Relaxed structures from a DFT study of these cases:
- an O vacancy near the interface of amorphous Al2O3 on amorphous InGa3Zn2O8
- an O vacancy with added H near the interface of amorphous Al2O3 on amorphous InGa3Zn2O8

They can include metastable forms and reference structures, such as a clean host or a free molecule. Learned potentials proposed many of the starting structures, and made any amorphous part.

A periodic cell (Al52Ga30HIn10O157Zn20, charge +1), relaxed in r2SCAN:
270
Lattice="11 0 0 0 11 0 0 0 25.3497" pbc="T T T"
Ga 8.389 3.915 0.227
O 7.887 9.403 0.216
O 0.298 9.93 0.287
In 2.533 3.911 0.436
Zn 7.577 0.361 0.712
Zn 3.633 0.682 0.666
O 5.633 7.204 0.718
Ga 9.599 9.115 0.928
Ga 5.56 5.249 0.961
Ga 3.443 7.347 1.005
O 5.796 3.207 1.204
O 3.7 5.479 1.159
O 8.963 5.477 1.157
In 10.995 6.209 1.248
O 1.526 7.747 1.205
O 8.99 2.833 1.62
O 2.995 2.288 1.666
Zn 10.93 2.886 1.689
O 3.286 10.126 1.731
O 0.372 1.005 1.775
Zn 1.436 9.722 1.92
O 8.979 10.575 2.142
O 6.263 0.358 2.164
O 0.798 4.474 2.312
O 9.857 7.813 2.318
Ga 6.014 2.099 2.613
O 5.997 5.507 2.805
Zn 8.299 6.407 2.76
O 3.931 7.824 2.773
O 7.253 7.997 3.111
Ga 10.284 0.4 3.159
Zn 8.668 3.673 3.282
Ga 5.616 7.284 3.336
Ga 2.785 1.992 3.441
Ga 3.827 9.872 3.453
In 7.264 10.015 3.454
O 0.35 9.838 3.611
O 4.611 2.528 3.849
O 7.252 2.454 3.939
Zn 4.728 4.57 3.871
O 0.895 6.713 3.875
Ga 10.67 8.084 3.967
O 2.818 0.335 4.147
Ga 1.233 4.805 4.073
O 9.97 1.849 4.306
O 8.688 5.239 4.314
Zn 2.751 7.132 4.262
O 5.394 9.764 4.395
O 1.726 2.941 4.565
O 3.071 5.218 4.664
O 2.913 8.894 5.013
O 8.595 10.671 4.952
Ga 8.258 1.513 5.213
O 5.154 7.206 5.16
Zn 1.566 10.319 5.154
Ga 5.417 2.439 5.557
O 5.826 4.247 5.612
O 9.985 7.99 5.646
O 0.466 4.678 5.812
Zn 10.619 2.912 5.885
Ga 4.575 8.822 5.952
O 6.59 1.147 6.112
In 7.729 4.979 6.189
Zn 4.705 5.844 6.381
O 8.682 2.855 6.518
In 2.374 3.816 6.511
Zn 10.664 6.294 6.562
O 3.973 2.393 6.724
In 9.051 9.551 6.702
O 0.476 10.248 6.705
O 4.459 10.417 6.972
O 7.013 9.142 7.203
Ga 6.235 10.792 7.344
O 0.866 2.449 7.471
O 9.104 5.73 7.488
O 1.225 6.997 7.506
O 6.226 5.971 7.642
Zn 1.4 0.573 7.743
O 3.559 5.049 7.726
O 4.127 7.999 7.742
Ga 0.745 8.691 7.794
O 8.777 0.227 8.09
Ga 4.345 1.859 8.435
In 7.951 2.184 8.49
O 10.008 8.815 8.538
Ga 3.765 9.731 8.631
O 6.037 1.12 8.691
Zn 2.782 6.654 8.703
In 6.086 7.791 8.741
O 3.039 0.683 8.868
Ga 5.325 4.786 8.894
O 1.946 9.456 8.901
O 7.006 3.953 9.096
Ga 0.258 2.707 9.24
Zn 8.643 5.077 9.209
O 4.386 3.249 9.632
O 9.539 3.198 9.577
O 5.363 9.637 9.619
O 0.15 0.84 9.727
Ga 9.505 10.875 9.794
O 1.486 3.933 9.893
O 4.682 6.258 9.911
O 7.611 7.319 10.041
Ga 9.334 7.874 9.973
Zn 1.792 10.973 10.326
Zn 6.224 0.165 10.504
O 9.777 6.156 10.534
O 8.13 0.939 10.582
O 1.868 6.865 10.615
Ga 2.997 3.325 10.817
O 9.69 9.434 11.048
In 0.542 5.353 11.227
O 2.845 9.748 11.308
O 2.382 1.718 11.489
Ga 4.411 6.276 11.716
In 8.976 2.518 11.752
Zn 7.891 6.08 11.773
Ga 2.056 8.228 11.855
O 5.327 0.796 12.089
O 10.8 3.529 12.101
O 3.603 4.569 12.072
O 7.837 4.21 12.342
Zn 3.583 0.142 12.421
O 6.068 6.705 12.388
Ga 1.025 1.533 12.783
O 3.475 7.452 12.835
O 10.252 1.037 12.889
Ga 9.782 9.068 12.899
O 8.513 7.694 13.009
O 0.552 8.323 13.061
O 0.462 5.655 13.353
Ga 6.734 8.061 13.43
O 1.928 0.046 13.473
Ga 6.272 0.87 13.652
O 7.884 1.858 13.717
O 6.889 9.935 13.738
Zn 4.181 4.002 13.757
Al 0.033 4.032 13.861
O 1.327 2.816 14.014
Al 7.643 3.806 14.073
Al 0.585 7.062 14.353
O 9.602 9.981 14.531
O 5.834 3.342 14.555
O 9.44 3.782 14.639
Al 3.74 7.504 14.608
Ga 9.52 1.016 14.657
H 5.334 0.843 14.897
O 7.473 5.508 14.882
O 4.196 5.736 14.962
O 5.752 7.61 15.008
O 3.45 9.286 15.017
Al 2.092 10.507 15.1
O 2.098 6.886 15.205
Al 7.45 9.982 15.416
O 3.26 3.519 15.54
O 10.253 7.318 15.493
Al 5.862 5.835 15.633
Al 1.553 2.573 15.795
O 0.802 4.355 15.846
Al 2.517 5.21 15.81
Al 8.616 6.576 15.904
O 8.259 0.395 16.023
O 2.39 1.008 15.974
O 10.655 1.915 15.996
O 0.794 9.691 16.012
O 8.168 8.462 16.084
Al 10.09 9.043 16.086
Al 4.896 3.09 16.162
Al 9.901 3.6 16.425
O 5.959 9.823 16.41
Al 4.263 9.489 16.579
O 5.739 4.467 16.867
O 8.086 2.921 16.988
O 9.101 5.195 16.963
Al 6.383 8.181 16.983
O 7.008 6.508 17.138
O 4.443 7.805 17.181
Al 8.072 1.26 17.547
O 4.577 1.99 17.481
Al 7.415 4.504 17.452
O 2.726 5.425 17.55
O 3.099 10.275 17.532
O 1.738 2.652 17.734
Al 1.367 9.704 17.731
Al 2.906 1.118 17.806
O 10.332 9.173 18.043
O 10.466 3.512 18.206
Al 3.11 7.068 18.152
O 1.623 8.037 18.188
Al 1.396 4.406 18.345
O 6.682 0.606 18.377
O 1.088 0.265 18.534
O 9.516 0.882 18.508
Al 0.099 1.845 18.478
O 0.311 5.788 18.551
O 6.995 8.582 18.589
Al 9.663 5.117 18.947
Al 10.979 7.491 18.933
Al 5.33 1.624 19.133
O 7.697 4.908 19.144
Al 7.48 6.906 19.057
O 9.22 6.952 19.074
Al 9.611 10.304 19.338
O 3.613 1.038 19.541
Al 6.523 10.109 19.507
O 4.85 9.427 19.669
O 3.62 6.848 19.795
O 6.14 2.979 20.082
O 2.047 4.306 20.066
O 6.11 6.509 20.119
O 0.652 1.948 20.2
O 8.143 10.183 20.269
Al 1.137 0.207 20.453
Al 6.279 4.762 20.546
O 5.835 0.543 20.646
O 0.401 7.556 20.649
O 2.293 9.842 20.576
Al 3.959 10.613 20.647
O 9.966 4.769 20.669
Al 5.046 7.91 20.656
O 10.626 10.328 20.741
Al 3.094 5.552 20.845
Al 1.441 3.081 21.235
O 4.519 4.638 21.385
Al 6.707 1.899 21.472
Al 0.207 5.893 21.549
Al 1.902 8.229 21.542
O 6.416 8.699 21.561
O 3.736 8.238 21.905
Al 7.781 9.647 21.925
O 8.392 2.395 21.967
O 7.336 4.927 22.035
O 1.954 6.292 21.957
Al 9.031 4.271 22.14
O 2.822 2.486 22.229
O 1.133 0.472 22.252
O 0.543 4.009 22.401
O 4.048 10.995 22.473
Al 10.779 10.229 22.583
Al 4.253 3.436 22.666
O 9.261 9.099 22.724
O 5.757 2.524 22.837
O 9.917 6.093 22.751
O 7.245 0.144 22.879
Al 2.604 0.867 23.043
O 0.973 8.89 23.038
O 5.129 6.42 23.412
Al 8.572 1.411 23.466
Al 6.7 5.792 23.457
Al 4.317 7.927 23.509
Al 5.504 10.836 23.52
Al 9.364 7.513 23.556
O 10.075 0.521 23.869
O 9.362 3.817 23.943
O 7.693 7.15 24.04
Al 0.129 3.995 24.08
O 5.491 9.17 24.136
O 4.125 3.517 24.424
O 2.181 0.578 24.692
O 2.983 8.034 24.65
Al 5.789 2.636 24.767
O 6.719 4.603 24.833
Al 1.159 8.425 24.79
O 5.207 0.901 24.892
O 7.621 1.965 24.871
O 1 5.199 25.004
O 10.379 7.734 24.991
O 0.588 2.623 25.096
Al 6.678 8.223 25.072
Al 0.476 0.78 25.24

A periodic cell (Al52Ga30HIn10O157Zn20, charge -2, net moment 1 μB), relaxed in r2SCAN:
270
Lattice="11 0 0 0 11 0 0 0 25.3497" pbc="T T T"
Ga 8.357 3.924 0.222
O 7.864 9.391 0.206
O 0.282 9.912 0.26
In 2.496 3.908 0.438
Zn 7.578 0.352 0.717
Zn 3.598 0.679 0.671
O 5.592 7.196 0.702
Ga 9.579 9.098 0.918
Ga 5.528 5.242 0.96
Ga 3.426 7.351 0.99
O 3.67 5.479 1.141
O 8.942 5.479 1.144
O 5.772 3.204 1.196
O 1.505 7.736 1.183
In 10.98 6.194 1.259
O 8.971 2.832 1.593
O 2.982 2.286 1.663
Zn 10.912 2.858 1.693
O 3.285 10.089 1.693
O 0.347 0.977 1.755
Zn 1.425 9.73 1.895
O 8.979 10.568 2.11
O 6.263 0.358 2.163
O 0.801 4.448 2.296
O 9.853 7.808 2.314
Ga 6.03 2.103 2.61
O 5.992 5.516 2.791
Zn 8.288 6.402 2.763
O 3.918 7.814 2.767
O 7.242 8.007 3.059
Ga 10.268 0.377 3.176
Zn 8.721 3.66 3.287
Ga 5.611 7.294 3.334
Ga 2.817 2.004 3.448
Ga 3.835 9.841 3.424
In 7.278 10.02 3.464
O 0.373 9.832 3.594
O 0.924 6.702 3.824
O 4.638 2.532 3.853
O 7.28 2.462 3.915
Zn 4.768 4.572 3.908
Ga 10.7 8.072 3.95
O 2.851 0.325 4.098
Ga 1.259 4.789 4.063
O 9.995 1.901 4.253
O 8.711 5.245 4.293
Zn 2.767 7.125 4.301
O 5.404 9.734 4.364
O 1.75 2.937 4.568
O 3.09 5.213 4.649
O 8.702 10.692 4.877
O 2.938 8.896 5.019
Zn 1.603 10.342 5.136
Ga 8.294 1.526 5.196
O 5.161 7.205 5.155
Ga 5.462 2.43 5.567
O 5.882 4.243 5.612
O 10.025 7.99 5.624
O 0.503 4.694 5.802
Zn 10.678 2.905 5.887
O 6.625 1.09 6.037
Ga 4.608 8.835 5.963
In 7.798 4.982 6.202
Zn 4.788 5.845 6.405
O 8.724 2.861 6.493
In 2.421 3.85 6.539
Zn 10.746 6.325 6.575
O 4.021 2.411 6.73
In 9.129 9.576 6.676
O 0.556 10.272 6.698
O 4.521 10.434 6.967
O 7.085 9.146 7.16
O 0.938 2.459 7.446
Ga 6.304 10.794 7.368
O 9.186 5.745 7.474
O 1.327 7.036 7.477
O 6.31 5.998 7.636
O 3.627 5.087 7.733
Zn 1.481 0.583 7.775
O 4.209 8.03 7.765
Ga 0.855 8.729 7.793
O 8.854 0.238 8.048
Ga 4.433 1.906 8.449
In 8.043 2.194 8.496
O 10.111 8.863 8.501
O 6.126 1.167 8.652
Zn 2.893 6.693 8.708
Ga 3.855 9.777 8.658
In 6.186 7.816 8.752
O 3.139 0.717 8.89
Ga 5.46 4.822 8.939
O 2.034 9.495 8.929
O 7.138 3.992 9.085
Ga 0.386 2.72 9.241
Zn 8.817 5.069 9.214
O 9.66 3.201 9.528
O 4.499 3.299 9.636
O 5.502 9.702 9.573
O 0.26 0.835 9.68
O 1.643 3.946 9.829
Ga 9.601 10.876 9.759
Ga 9.489 7.887 9.929
O 4.843 6.288 9.953
O 7.76 7.329 10.002
Zn 1.914 0.034 10.386
O 10.043 6.197 10.369
O 8.227 0.961 10.527
Zn 6.29 0.235 10.558
O 2.112 6.926 10.614
Ga 3.121 3.331 10.842
O 9.771 9.432 11.017
In 0.763 5.402 11.155
O 3.021 9.82 11.341
O 2.422 1.762 11.506
Zn 7.944 6.159 11.642
In 9.126 2.518 11.686
Ga 4.479 6.283 11.77
O 5.304 1.147 11.911
Ga 2.248 8.288 11.886
O 10.958 3.544 11.989
O 3.583 4.618 12.095
O 8.168 4.354 12.177
O 6.159 6.621 12.422
Zn 3.745 0.222 12.49
O 10.365 1.033 12.807
Ga 1.113 1.569 12.833
O 3.576 7.465 12.939
Ga 9.839 9.023 12.855
O 8.682 7.554 13.003
O 0.686 8.334 12.99
O 0.689 5.643 13.282
O 2.057 0.124 13.528
Ga 6.871 7.928 13.504
Ga 6.177 1.578 13.573
O 6.872 9.703 13.551
O 8.172 2.126 13.657
Al 0.054 4.077 13.69
O 6.004 3.445 13.841
Zn 4.207 4.057 13.828
Al 7.781 3.989 13.873
O 1.29 2.883 14.091
Al 0.75 7.07 14.257
O 9.763 9.99 14.418
Ga 9.483 0.947 14.563
O 9.568 4.16 14.634
Al 3.799 7.513 14.772
O 7.449 5.531 14.856
O 4.224 5.699 15.017
Al 6.65 10.694 14.965
O 5.787 7.586 15.074
O 3.407 9.315 15.066
Al 2.063 10.512 15.149
O 2.144 6.842 15.253
O 10.417 7.264 15.357
O 3.254 3.483 15.592
Al 8.841 6.437 15.647
Al 5.861 5.833 15.72
H 5.486 1.692 15.809
O 8.102 0.321 15.863
O 10.561 1.942 15.891
Al 1.478 2.553 15.867
Al 2.561 5.183 15.884
Al 10.01 8.983 15.931
O 8.333 8.179 16.027
O 0.738 9.679 16.039
O 2.326 0.993 16.078
O 0.866 4.329 16.164
O 5.831 9.852 16.312
Al 9.857 3.601 16.398
Al 4.711 2.892 16.456
O 5.76 4.286 16.704
Al 6.671 8.275 16.68
Al 4.169 9.431 16.676
O 8.108 2.894 16.891
O 9.033 5.216 16.958
O 4.161 7.724 17.036
O 6.753 6.474 17.212
Al 7.951 1.212 17.394
Al 7.384 4.451 17.385
O 2.707 5.377 17.632
O 3.007 10.236 17.641
O 1.561 2.556 17.826
Al 1.238 9.642 17.764
O 4.208 2.166 17.938
Al 2.713 1.058 17.984
O 10.277 9.131 18.098
O 10.324 3.486 18.227
Al 1.237 4.389 18.206
Al 2.994 7.043 18.16
O 1.503 7.982 18.24
O 6.526 0.668 18.32
O 9.381 0.829 18.441
O 6.946 8.665 18.408
Al 10.95 1.832 18.544
O 0.968 0.221 18.581
O 0.18 5.769 18.573
Al 7.336 6.951 18.901
Al 10.836 7.468 18.947
Al 9.531 5.095 18.962
O 7.609 4.787 19.104
O 9.068 6.918 19.113
Al 5.16 1.592 19.316
Al 9.523 10.271 19.321
Al 6.455 10.149 19.382
O 4.84 9.377 19.7
O 3.416 0.867 19.78
O 3.567 6.849 19.804
O 1.933 4.285 20.027
O 6.078 6.5 20.076
O 6.044 2.959 20.163
O 8.037 10.094 20.233
O 0.518 1.907 20.262
Al 1.077 0.167 20.463
Al 6.259 4.749 20.498
O 2.126 9.694 20.567
O 5.846 0.517 20.662
O 9.868 4.728 20.683
O 0.262 7.502 20.675
Al 5.016 7.85 20.671
Al 3.794 10.378 20.735
Al 3.013 5.503 20.777
O 10.509 10.36 20.76
Al 1.379 3.068 21.205
O 4.447 4.637 21.369
Al 6.669 1.883 21.493
Al 0.131 5.838 21.527
Al 1.794 8.143 21.533
O 6.345 8.581 21.679
O 1.899 6.267 21.917
O 3.676 8.288 21.889
Al 7.696 9.591 21.9
O 8.344 2.374 21.988
O 7.271 4.915 22.03
O 2.762 2.486 22.234
Al 8.956 4.249 22.152
O 1.119 0.393 22.261
O 0.504 4.003 22.392
O 3.997 10.943 22.499
Al 10.716 10.19 22.575
Al 4.204 3.437 22.653
O 9.189 9.072 22.716
O 9.869 6.056 22.769
O 7.205 0.107 22.883
O 5.702 2.504 22.851
Al 2.572 0.866 23.036
O 0.892 8.83 23.033
Al 6.641 5.796 23.441
O 5.068 6.423 23.391
Al 8.526 1.369 23.467
Al 4.287 7.948 23.486
Al 5.466 10.826 23.53
Al 9.32 7.491 23.551
O 10.037 0.497 23.863
O 9.321 3.801 23.942
O 7.65 7.129 24.05
Al 0.087 3.992 24.069
O 5.444 9.173 24.173
O 4.083 3.519 24.416
O 2.948 8.027 24.626
O 2.152 0.591 24.69
Al 5.747 2.629 24.762
O 6.679 4.601 24.818
Al 1.121 8.399 24.779
O 5.162 0.899 24.891
O 7.581 1.942 24.863
O 0.965 5.193 24.993
O 10.335 7.717 24.99
O 0.546 2.615 25.081
Al 6.647 8.218 25.074
Al 0.444 0.768 25.228

A periodic cell (Al52Ga30HIn10O157Zn20, charge +3), relaxed in r2SCAN:
270
Lattice="11 0 0 0 11 0 0 0 25.3497" pbc="T T T"
Ga 8.373 3.909 0.227
O 7.881 9.407 0.221
O 0.298 9.928 0.297
In 2.526 3.911 0.44
Zn 7.547 0.352 0.705
Zn 3.632 0.687 0.674
O 5.614 7.199 0.694
Ga 9.597 9.119 0.928
Ga 5.553 5.239 0.955
Ga 3.451 7.342 1.001
O 5.809 3.208 1.208
O 3.697 5.474 1.172
O 8.96 5.471 1.152
In 10.991 6.208 1.236
O 1.53 7.739 1.209
O 8.985 2.832 1.623
O 3.008 2.294 1.674
Zn 10.923 2.895 1.682
O 3.301 10.131 1.745
O 0.391 1.019 1.768
Zn 1.458 9.703 1.908
O 8.987 10.574 2.149
O 6.264 0.362 2.188
O 0.796 4.479 2.314
O 9.864 7.814 2.321
Ga 6.024 2.107 2.62
Zn 8.308 6.426 2.738
O 6.016 5.502 2.796
O 3.952 7.826 2.772
Ga 10.307 0.404 3.132
O 7.256 8.009 3.081
Zn 8.65 3.717 3.251
Ga 5.634 7.274 3.319
Ga 2.796 1.994 3.443
Ga 3.871 9.886 3.454
In 7.286 10.017 3.455
O 0.365 9.84 3.604
O 4.621 2.55 3.86
Zn 4.743 4.586 3.873
O 0.901 6.717 3.895
O 7.259 2.48 3.95
Ga 10.68 8.088 3.962
Ga 1.237 4.814 4.069
O 2.868 0.346 4.172
Zn 2.762 7.127 4.232
O 10 1.828 4.3
O 8.714 5.267 4.303
O 5.425 9.783 4.43
O 1.732 2.939 4.576
O 3.084 5.217 4.67
O 2.947 8.875 5.006
O 8.579 10.68 4.987
Zn 1.592 10.284 5.102
Ga 8.295 1.536 5.191
O 5.218 7.195 5.157
Ga 5.431 2.461 5.556
O 5.849 4.261 5.643
O 10.055 8.045 5.673
Zn 10.686 2.904 5.83
O 0.497 4.691 5.826
Ga 4.597 8.793 5.934
O 6.632 1.207 6.15
In 7.779 4.984 6.17
Zn 4.774 5.866 6.409
O 8.741 2.881 6.498
In 2.428 3.851 6.483
Zn 10.711 6.322 6.558
O 3.98 2.344 6.738
In 9.091 9.572 6.714
O 0.688 10.283 6.768
O 4.474 10.385 6.986
O 7.071 9.163 7.263
Ga 6.255 10.788 7.265
O 0.933 2.439 7.44
Zn 1.719 0.676 7.524
O 9.129 5.786 7.482
O 1.258 7.024 7.521
O 3.621 5.033 7.732
O 6.29 5.964 7.696
O 4.197 7.952 7.732
Ga 0.866 8.737 7.831
O 8.912 0.27 8.076
Ga 4.419 1.809 8.441
In 7.987 2.149 8.424
O 10.115 8.933 8.571
Ga 3.836 9.667 8.638
O 6.091 1.034 8.7
Zn 2.82 6.623 8.674
In 6.149 7.781 8.769
O 3.091 0.639 8.896
Ga 5.38 4.75 8.895
O 7.065 3.9 9.087
O 2.079 9.288 9.075
Ga 0.319 2.618 9.195
Zn 8.723 4.996 9.151
O 4.451 3.201 9.623
O 9.609 3.158 9.57
O 5.333 9.539 9.731
Ga 9.6 10.84 9.774
O 0.183 0.863 9.908
O 1.528 3.86 9.883
Ga 9.467 7.899 9.941
O 4.722 6.152 9.979
O 7.7 7.556 10.101
Zn 1.805 10.894 10.291
O 9.817 6.153 10.442
Zn 6.274 0.074 10.493
O 8.188 0.836 10.619
O 1.815 6.785 10.567
Ga 3.056 3.278 10.786
O 9.916 9.414 11.089
In 0.517 5.252 11.156
O 2.438 1.71 11.571
O 2.675 9.789 11.57
In 9.042 2.483 11.664
Zn 7.932 6.254 11.65
Ga 2.191 8.1 11.734
Ga 4.522 6.064 11.794
O 5.301 0.768 12.023
O 8.152 4.384 12.144
O 10.946 3.407 12.169
O 3.696 4.375 12.159
O 6.136 6.741 12.363
Zn 3.556 0.21 12.495
Ga 0.974 1.627 12.757
O 3.504 7.297 12.772
Ga 9.782 9.164 12.919
O 10.209 1.056 13.006
O 8.493 7.846 13.018
O 0.41 5.716 13.261
Ga 6.697 8.179 13.378
O 0.734 8.49 13.358
Ga 6.251 1.111 13.521
O 7.721 2.223 13.619
O 1.917 0.215 13.698
Zn 3.578 3.303 13.751
Al 8.038 4.029 13.842
O 6.802 10.141 13.771
Al 0.197 4.092 13.914
O 1.534 2.861 14.026
Al 0.547 6.985 14.422
Al 3.767 7.402 14.54
Al 1.659 9.684 14.456
O 4.996 2.043 14.563
O 9.592 3.841 14.627
O 9.652 9.995 14.581
O 7.483 5.517 14.687
Ga 9.66 0.943 14.793
O 3.34 9.168 14.846
O 4.194 5.694 14.948
O 5.708 7.624 14.903
H 2.529 0.719 15.229
O 2.094 6.866 15.195
Al 7.341 10.034 15.448
Al 5.866 5.777 15.475
O 10.174 7.28 15.488
O 3.206 3.579 15.715
O 0.814 4.438 15.768
Al 1.525 2.692 15.909
Al 2.594 5.261 15.863
Al 8.519 6.59 15.866
O 8.203 0.465 15.964
O 10.704 1.968 16.008
O 8.091 8.488 16.049
O 0.747 9.584 15.966
O 2.416 1.178 16.077
Al 10.009 8.982 16.133
Al 4.751 2.835 16.163
O 5.824 9.831 16.34
Al 9.848 3.613 16.449
O 5.88 4.181 16.404
Al 4.112 9.504 16.427
O 9.007 5.2 16.894
Al 6.211 8.147 16.939
O 8.15 2.888 17.003
O 6.839 6.437 16.963
O 4.332 7.837 17.099
Al 7.365 4.436 17.371
O 3.071 10.299 17.492
Al 8.041 1.245 17.57
O 4.51 1.978 17.634
O 2.705 5.476 17.603
Al 1.361 9.739 17.659
O 1.689 2.707 17.801
Al 2.866 1.098 17.928
O 10.269 9.182 18.014
O 10.417 3.541 18.203
Al 3.064 7.132 18.182
O 1.569 8.08 18.188
O 6.651 0.559 18.361
Al 1.392 4.46 18.415
O 1.079 0.29 18.509
O 9.51 0.878 18.484
Al 0.066 1.882 18.519
O 0.256 5.807 18.517
O 6.888 8.508 18.524
Al 9.61 5.128 18.935
Al 10.936 7.504 18.934
O 9.155 6.951 19.026
O 7.599 4.913 19.057
Al 7.416 6.883 19.08
Al 5.304 1.567 19.218
Al 9.598 10.309 19.333
Al 6.477 10.039 19.52
O 3.55 0.993 19.646
O 4.79 9.396 19.66
O 3.585 6.857 19.812
O 6.136 2.941 20.112
O 2.006 4.332 20.113
O 6.062 6.478 20.141
O 0.627 1.95 20.219
O 8.125 10.129 20.217
Al 1.129 0.203 20.462
Al 6.232 4.726 20.572
O 0.353 7.539 20.647
O 2.237 9.803 20.579
O 5.838 0.498 20.653
O 9.908 4.788 20.652
Al 5.01 7.893 20.666
O 10.603 10.347 20.736
Al 3.905 10.534 20.696
Al 3.074 5.565 20.884
Al 1.417 3.076 21.266
O 4.487 4.614 21.388
Al 6.715 1.849 21.508
O 6.411 8.719 21.482
Al 0.173 5.885 21.557
Al 1.861 8.22 21.555
O 3.714 8.267 21.911
Al 7.774 9.654 21.904
O 8.396 2.393 21.965
O 7.316 4.915 22.031
O 1.922 6.312 21.976
Al 9.012 4.263 22.143
O 1.127 0.468 22.255
O 2.791 2.496 22.263
O 0.488 4.021 22.39
O 4.032 10.99 22.491
Al 10.762 10.234 22.59
Al 4.242 3.421 22.683
O 9.243 9.103 22.717
O 7.241 0.167 22.848
O 5.742 2.501 22.846
O 9.886 6.081 22.761
O 0.946 8.888 23.042
Al 2.592 0.867 23.057
Al 6.685 5.796 23.45
O 5.116 6.431 23.358
Al 8.593 1.441 23.48
Al 4.307 7.936 23.511
Al 5.5 10.846 23.523
Al 9.35 7.516 23.556
O 10.076 0.522 23.877
O 9.347 3.787 23.945
O 7.677 7.156 24.031
Al 0.112 3.997 24.083
O 5.504 9.17 24.108
O 4.127 3.514 24.439
O 2.18 0.571 24.704
O 2.978 8.043 24.654
Al 5.786 2.631 24.775
O 6.707 4.607 24.825
Al 1.151 8.424 24.792
O 5.218 0.891 24.911
O 7.615 1.963 24.876
O 0.994 5.2 24.997
O 10.367 7.736 24.992
O 0.591 2.626 25.09
Al 6.674 8.227 25.07
Al 0.478 0.78 25.245
